Relaxed surfaces of RuN2 (Pnnm)

Miller indices refer to the conventional cell with roughly a = 4.1 Å, b = 4.9 Å, c = 2.7 Å. A slab's termination, or an adsorbate's site, needn't be the most stable one. Unless it was free, the lattice is the bulk crystal's, which may come from another functional.

A (101) slab with O added as an adsorbate (N32ORu16), relaxed in RPBE with the first 24 atoms held:
49
Lattice="4.936 4.9432 0 -4.936 4.9432 0 0 0 21.8142" pbc="T T F"
N -0.442 4.33 6.068
N -2.026 6.801 6.068
N 2.91 6.801 6.068
N -0.442 9.273 6.068
Ru -0.047 1.393 6.304
N 0.475 3.447 6.317
Ru -2.421 3.865 6.304
Ru 2.515 3.865 6.304
N -2.943 5.919 6.317
N 1.993 5.919 6.317
Ru -0.047 6.336 6.304
N 0.475 8.391 6.317
N -0.423 0.971 8.227
N -2.045 3.442 8.227
N 2.891 3.442 8.227
N -0.423 5.914 8.227
Ru -0.011 3.037 8.579
Ru -2.457 5.508 8.579
Ru 2.479 5.508 8.579
Ru -0.011 7.98 8.579
N 1.989 2.602 8.83
N -4.457 5.073 8.83
N 0.479 5.073 8.83
N 1.989 7.545 8.83
N -0.437 2.487 10.519
N -1.992 4.983 10.481
N 2.947 4.986 10.486
N -0.46 7.447 10.473
Ru 0.008 4.549 10.722
Ru 2.476 7.008 10.736
Ru 0.018 9.506 10.745
Ru -2.486 7.024 10.768
N 0.439 1.64 11.103
N -2.897 4.147 11.079
N 2.037 4.138 11.075
N 0.439 6.597 11.055
N -0.468 4.107 12.95
N -2.043 6.595 12.948
Ru -2.513 3.715 12.995
Ru 2.402 3.701 12.998
Ru 0.033 6.185 12.976
N 2.9 6.608 12.965
N -0.483 9.064 12.996
N 1.997 5.706 13.203
N 0.445 8.185 13.19
N 0.459 3.267 13.25
N -2.917 5.681 13.276
Ru 0.007 1.221 13.427
O -0.221 1.24 15.14

A (101) slab with O added as an adsorbate (N32ORu16), relaxed in RPBE with the first 24 atoms held:
49
Lattice="4.936 4.9432 0 -4.936 4.9432 0 0 0 21.8142" pbc="T T F"
N -0.442 4.33 6.068
N -2.026 6.801 6.068
N 2.91 6.801 6.068
N -0.442 9.273 6.068
Ru -0.047 1.393 6.304
N 0.475 3.447 6.317
Ru -2.421 3.865 6.304
Ru 2.515 3.865 6.304
N -2.943 5.919 6.317
N 1.993 5.919 6.317
Ru -0.047 6.336 6.304
N 0.475 8.391 6.317
N -0.423 0.971 8.227
N -2.045 3.442 8.227
N 2.891 3.442 8.227
N -0.423 5.914 8.227
Ru -0.011 3.037 8.579
Ru -2.457 5.508 8.579
Ru 2.479 5.508 8.579
Ru -0.011 7.98 8.579
N 1.989 2.602 8.83
N -4.457 5.073 8.83
N 0.479 5.073 8.83
N 1.989 7.545 8.83
N -0.462 2.509 10.484
N -1.988 4.995 10.513
N 2.957 4.988 10.47
N -0.462 7.448 10.488
Ru 0.021 4.537 10.73
Ru 2.472 7.029 10.735
Ru 0.024 9.492 10.737
Ru -2.46 7.01 10.767
N 0.437 1.663 11.097
N -2.892 4.125 11.102
N 2.047 4.164 11.075
N 0.446 6.615 11.086
N -0.488 4.129 12.935
N -1.979 6.68 12.862
Ru 0.008 1.271 13.019
Ru -2.526 3.644 13.036
Ru 2.414 3.772 12.985
Ru 0.025 6.184 12.999
N 2.912 6.632 12.955
N -0.471 9.082 12.992
N 0.432 3.266 13.206
N 1.988 5.732 13.227
N 0.421 8.185 13.241
N -2.956 5.918 13.436
O -2.553 5.165 14.482
